Relaxed surfaces of ScTi2AgTe6 (P-31m)

Miller indices refer to the conventional cell with roughly a = 6.8 Å, c = 7.0 Å. A slab's termination, or an adsorbate's site, needn't be the most stable one. Unless it was free, the lattice is the bulk crystal's, which may come from another functional.

A (0001) slab (4 Ag, 4 Sc, 24 Te and 8 Ti atoms), relaxed in r2SCAN:
40
Lattice="6.8511 0 0 0 11.8665 0 0 0 28.614" pbc="T T F"
Ag 0.022 0 8.013
Te 4.38 0 9.186
Te 1.231 2.168 9.193
Te 4.606 3.901 9.188
Te 1.034 5.933 9.202
Te 4.606 7.966 9.188
Te 1.231 9.698 9.193
Sc 0.024 0 10.912
Ti 3.483 2.038 10.9
Ti 6.787 4.013 10.872
Sc 3.395 5.933 10.876
Ti 6.787 7.853 10.872
Ti 3.483 9.828 10.9
Te 2.427 0 12.517
Te 2.201 3.852 12.543
Te 2.201 8.015 12.543
Te 5.672 2.077 12.562
Te 5.791 5.933 12.586
Te 5.672 9.79 12.562
Ag 0.072 0 14.317
Ag 3.354 5.933 14.297
Te 4.485 0 16.028
Te 1.224 2.081 16.071
Te 4.605 3.857 16.052
Te 0.999 5.933 16.097
Te 4.605 8.01 16.052
Te 1.224 9.785 16.071
Sc 0.031 0 17.738
Ti 3.489 1.92 17.742
Ti 6.794 3.895 17.714
Sc 3.402 5.933 17.702
Ti 6.794 7.971 17.714
Ti 3.489 9.946 17.742
Te 2.391 0 19.412
Te 5.67 2.032 19.426
Te 2.194 3.765 19.421
Te 5.897 5.933 19.428
Te 2.194 8.102 19.421
Te 5.67 9.834 19.426
Ag 3.404 5.933 20.601

A (0001) slab with H added as an adsorbate (4 Ag, 1 H, 4 Sc, 24 Te and 8 Ti atoms), relaxed in r2SCAN with the first 33 atoms held:
41
Lattice="6.8511 0 0 0 11.8665 0 0 0 28.614" pbc="T T F"
Ag 0.022 0 6.763
Te 4.38 0 7.936
Te 1.231 2.168 7.943
Te 4.606 3.901 7.938
Te 4.606 7.966 7.938
Te 1.231 9.698 7.943
Te 1.034 5.933 7.952
Ti 6.787 4.013 9.622
Sc 3.395 5.933 9.626
Ti 6.787 7.853 9.622
Sc 0.024 0 9.662
Ti 3.483 2.038 9.65
Ti 3.483 9.828 9.65
Te 2.427 0 11.267
Te 5.672 2.077 11.312
Te 2.201 3.852 11.293
Te 5.791 5.933 11.336
Te 2.201 8.015 11.293
Te 5.672 9.79 11.312
Ag 3.354 5.933 13.047
Ag 0.072 0 13.067
Te 4.485 0 14.778
Te 1.224 2.081 14.821
Te 4.605 3.857 14.802
Te 0.999 5.933 14.847
Te 4.605 8.01 14.802
Te 1.224 9.785 14.821
Sc 0.031 0 16.488
Ti 3.489 1.92 16.492
Ti 6.794 3.895 16.464
Sc 3.402 5.933 16.452
Ti 6.794 7.971 16.464
Ti 3.489 9.946 16.492
H 3.956 10.678 18.129
Te 2.342 0.102 18.235
Te 5.683 2.027 18.189
Te 2.195 3.776 18.179
Te 5.903 5.926 18.179
Te 2.195 8.117 18.191
Te 5.78 9.81 18.262
Ag 3.412 5.943 19.349

A (0001) slab with H added as an adsorbate (4 Ag, 1 H, 4 Sc, 24 Te and 8 Ti atoms), relaxed in r2SCAN with the first 33 atoms held:
41
Lattice="6.8511 0 0 0 11.8665 0 0 0 28.614" pbc="T T F"
Ag 0.022 0 6.763
Te 4.38 0 7.936
Te 1.231 2.168 7.943
Te 4.606 3.901 7.938
Te 4.606 7.966 7.938
Te 1.231 9.698 7.943
Te 1.034 5.933 7.952
Ti 6.787 4.013 9.622
Sc 3.395 5.933 9.626
Ti 6.787 7.853 9.622
Sc 0.024 0 9.662
Ti 3.483 2.038 9.65
Ti 3.483 9.828 9.65
Te 2.427 0 11.267
Te 5.672 2.077 11.312
Te 2.201 3.852 11.293
Te 5.791 5.933 11.336
Te 2.201 8.015 11.293
Te 5.672 9.79 11.312
Ag 3.354 5.933 13.047
Ag 0.072 0 13.067
Te 4.485 0 14.778
Te 1.224 2.081 14.821
Te 4.605 3.857 14.802
Te 0.999 5.933 14.847
Te 4.605 8.01 14.802
Te 1.224 9.785 14.821
Sc 0.031 0 16.488
Ti 3.489 1.92 16.492
Ti 6.794 3.895 16.464
Sc 3.402 5.933 16.452
Ti 6.794 7.971 16.464
Ti 3.489 9.946 16.492
Te 5.665 2.03 18.197
Te 2.18 3.756 18.186
Te 5.896 5.933 18.176
Te 2.18 8.111 18.186
Te 5.665 9.836 18.197
H 0.853 0 18.431
Te 2.612 0 18.363
Ag 3.395 5.933 19.336

A (0001) slab with H added as an adsorbate (4 Ag, 1 H, 4 Sc, 24 Te and 8 Ti atoms), relaxed in r2SCAN with the first 33 atoms held:
41
Lattice="6.8511 0 0 0 11.8665 0 0 0 28.614" pbc="T T F"
Ag 0.022 0 6.763
Te 4.38 0 7.936
Te 1.231 2.168 7.943
Te 4.606 3.901 7.938
Te 4.606 7.966 7.938
Te 1.231 9.698 7.943
Te 1.034 5.933 7.952
Ti 6.787 4.013 9.622
Sc 3.395 5.933 9.626
Ti 6.787 7.853 9.622
Sc 0.024 0 9.662
Ti 3.483 2.038 9.65
Ti 3.483 9.828 9.65
Te 2.427 0 11.267
Te 5.672 2.077 11.312
Te 2.201 3.852 11.293
Te 5.791 5.933 11.336
Te 2.201 8.015 11.293
Te 5.672 9.79 11.312
Ag 3.354 5.933 13.047
Ag 0.072 0 13.067
Te 4.485 0 14.778
Te 1.224 2.081 14.821
Te 4.605 3.857 14.802
Te 0.999 5.933 14.847
Te 4.605 8.01 14.802
Te 1.224 9.785 14.821
Sc 0.031 0 16.488
Ti 3.489 1.92 16.492
Ti 6.794 3.895 16.464
Sc 3.402 5.933 16.452
Ti 6.794 7.971 16.464
Ti 3.489 9.946 16.492
Te 2.222 3.827 18.125
Te 5.822 5.931 18.124
Te 2.22 8.043 18.116
Te 2.398 0.003 18.162
Te 5.677 2.033 18.172
Te 5.677 9.835 18.171
Ag 3.377 5.908 19.643
H 3.549 6.178 21.262

A (0001) slab with CO added as an adsorbate (4 Ag, 1 C, 1 O, 4 Sc, 24 Te and 8 Ti atoms), relaxed in r2SCAN with the first 33 atoms held:
42
Lattice="6.8511 0 0 0 11.8665 0 0 0 28.614" pbc="T T F"
Ag 0.022 0 6.763
Te 4.38 0 7.936
Te 1.231 2.168 7.943
Te 4.606 3.901 7.938
Te 4.606 7.966 7.938
Te 1.231 9.698 7.943
Te 1.034 5.933 7.952
Ti 6.787 4.013 9.622
Sc 3.395 5.933 9.626
Ti 6.787 7.853 9.622
Sc 0.024 0 9.662
Ti 3.483 2.038 9.65
Ti 3.483 9.828 9.65
Te 2.427 0 11.267
Te 5.672 2.077 11.312
Te 2.201 3.852 11.293
Te 5.791 5.933 11.336
Te 2.201 8.015 11.293
Te 5.672 9.79 11.312
Ag 3.354 5.933 13.047
Ag 0.072 0 13.067
Te 4.485 0 14.778
Te 1.224 2.081 14.821
Te 4.605 3.857 14.802
Te 0.999 5.933 14.847
Te 4.605 8.01 14.802
Te 1.224 9.785 14.821
Sc 0.031 0 16.488
Ti 3.489 1.92 16.492
Ti 6.794 3.895 16.464
Sc 3.402 5.933 16.452
Ti 6.794 7.971 16.464
Ti 3.489 9.946 16.492
Te 2.393 0 18.163
Te 5.674 2.031 18.179
Te 2.206 3.797 18.151
Te 5.861 5.934 18.164
Te 2.207 8.069 18.152
Te 5.674 9.835 18.18
Ag 3.401 5.936 19.521
C 3.365 5.914 21.6
O 3.341 5.872 22.728

A (0001) slab (4 Ag, 4 Sc, 24 Te and 8 Ti atoms), relaxed in HSE06+D4 with the first 33 atoms held:
40
Lattice="6.8511 0 0 0 11.8665 0 0 0 28.614" pbc="T T F"
Ag 0.022 0 6.763
Te 4.38 0 7.936
Te 1.231 2.168 7.943
Te 4.606 3.901 7.938
Te 4.606 7.966 7.938
Te 1.231 9.698 7.943
Te 1.034 5.933 7.952
Ti 6.787 4.013 9.622
Sc 3.395 5.933 9.626
Ti 6.787 7.853 9.622
Sc 0.024 0 9.662
Ti 3.483 2.038 9.65
Ti 3.483 9.828 9.65
Te 2.427 0 11.267
Te 5.672 2.077 11.312
Te 2.201 3.852 11.293
Te 5.791 5.933 11.336
Te 2.201 8.015 11.293
Te 5.672 9.79 11.312
Ag 3.354 5.933 13.047
Ag 0.072 0 13.067
Te 4.485 0 14.778
Te 1.224 2.081 14.821
Te 4.605 3.857 14.802
Te 0.999 5.933 14.847
Te 4.605 8.01 14.802
Te 1.224 9.785 14.821
Sc 0.031 0 16.488
Ti 3.489 1.92 16.492
Ti 6.794 3.895 16.464
Sc 3.402 5.933 16.452
Ti 6.794 7.971 16.464
Ti 3.489 9.946 16.492
Te 2.4 0 18.13
Te 5.663 2.046 18.143
Te 2.192 3.765 18.126
Te 5.909 5.933 18.131
Te 2.192 8.101 18.126
Te 5.663 9.821 18.143
Ag 3.412 5.933 19.347

A (0001) slab with H added as an adsorbate (4 Ag, 1 H, 4 Sc, 24 Te and 8 Ti atoms), relaxed in HSE06+D4 with the first 33 atoms held:
41
Lattice="6.8511 0 0 0 11.8665 0 0 0 28.614" pbc="T T F"
Ag 0.022 0 6.763
Te 4.38 0 7.936
Te 1.231 2.168 7.943
Te 4.606 3.901 7.938
Te 4.606 7.966 7.938
Te 1.231 9.698 7.943
Te 1.034 5.933 7.952
Ti 6.787 4.013 9.622
Sc 3.395 5.933 9.626
Ti 6.787 7.853 9.622
Sc 0.024 0 9.662
Ti 3.483 2.038 9.65
Ti 3.483 9.828 9.65
Te 2.427 0 11.267
Te 5.672 2.077 11.312
Te 2.201 3.852 11.293
Te 5.791 5.933 11.336
Te 2.201 8.015 11.293
Te 5.672 9.79 11.312
Ag 3.354 5.933 13.047
Ag 0.072 0 13.067
Te 4.485 0 14.778
Te 1.224 2.081 14.821
Te 4.605 3.857 14.802
Te 0.999 5.933 14.847
Te 4.605 8.01 14.802
Te 1.224 9.785 14.821
Sc 0.031 0 16.488
Ti 3.489 1.92 16.492
Ti 6.794 3.895 16.464
Sc 3.402 5.933 16.452
Ti 6.794 7.971 16.464
Ti 3.489 9.946 16.492
Te 2.348 0.125 18.146
Te 5.671 2.062 18.149
Te 2.189 3.793 18.115
Te 5.892 5.913 18.131
Te 2.184 8.022 18.111
Te 5.806 9.798 18.16
H 3.598 10.097 18.152
Ag 3.43 5.916 19.385

A (0001) slab with H added as an adsorbate (4 Ag, 1 H, 4 Sc, 24 Te and 8 Ti atoms), relaxed in HSE06+D4 with the first 33 atoms held:
41
Lattice="6.8511 0 0 0 11.8665 0 0 0 28.614" pbc="T T F"
Ag 0.022 0 6.763
Te 4.38 0 7.936
Te 1.231 2.168 7.943
Te 4.606 3.901 7.938
Te 4.606 7.966 7.938
Te 1.231 9.698 7.943
Te 1.034 5.933 7.952
Ti 6.787 4.013 9.622
Sc 3.395 5.933 9.626
Ti 6.787 7.853 9.622
Sc 0.024 0 9.662
Ti 3.483 2.038 9.65
Ti 3.483 9.828 9.65
Te 2.427 0 11.267
Te 5.672 2.077 11.312
Te 2.201 3.852 11.293
Te 5.791 5.933 11.336
Te 2.201 8.015 11.293
Te 5.672 9.79 11.312
Ag 3.354 5.933 13.047
Ag 0.072 0 13.067
Te 4.485 0 14.778
Te 1.224 2.081 14.821
Te 4.605 3.857 14.802
Te 0.999 5.933 14.847
Te 4.605 8.01 14.802
Te 1.224 9.785 14.821
Sc 0.031 0 16.488
Ti 3.489 1.92 16.492
Ti 6.794 3.895 16.464
Sc 3.402 5.933 16.452
Ti 6.794 7.971 16.464
Ti 3.489 9.946 16.492
Te 2.186 3.77 18.135
Te 5.906 5.933 18.131
Te 2.186 8.096 18.135
Te 5.661 2.049 18.155
Te 5.661 9.818 18.155
Te 2.602 0 18.296
H 0.826 0 18.393
Ag 3.413 5.933 19.349

A (0001) slab with CO added as an adsorbate (4 Ag, 1 C, 1 O, 4 Sc, 24 Te and 8 Ti atoms), relaxed in HSE06+D4 with the first 33 atoms held:
42
Lattice="6.8511 0 0 0 11.8665 0 0 0 28.614" pbc="T T F"
Ag 0.022 0 6.763
Te 4.38 0 7.936
Te 1.231 2.168 7.943
Te 4.606 3.901 7.938
Te 4.606 7.966 7.938
Te 1.231 9.698 7.943
Te 1.034 5.933 7.952
Ti 6.787 4.013 9.622
Sc 3.395 5.933 9.626
Ti 6.787 7.853 9.622
Sc 0.024 0 9.662
Ti 3.483 2.038 9.65
Ti 3.483 9.828 9.65
Te 2.427 0 11.267
Te 5.672 2.077 11.312
Te 2.201 3.852 11.293
Te 5.791 5.933 11.336
Te 2.201 8.015 11.293
Te 5.672 9.79 11.312
Ag 3.354 5.933 13.047
Ag 0.072 0 13.067
Te 4.485 0 14.778
Te 1.224 2.081 14.821
Te 4.605 3.857 14.802
Te 0.999 5.933 14.847
Te 4.605 8.01 14.802
Te 1.224 9.785 14.821
Sc 0.031 0 16.488
Ti 3.489 1.92 16.492
Ti 6.794 3.895 16.464
Sc 3.402 5.933 16.452
Ti 6.794 7.971 16.464
Ti 3.489 9.946 16.492
Te 2.4 0 18.13
Te 5.664 2.048 18.145
Te 2.2 3.786 18.11
Te 5.886 5.933 18.12
Te 2.201 8.079 18.11
Te 5.664 9.819 18.144
Ag 3.412 5.932 19.46
C 3.404 5.922 21.571
O 3.398 5.906 22.692
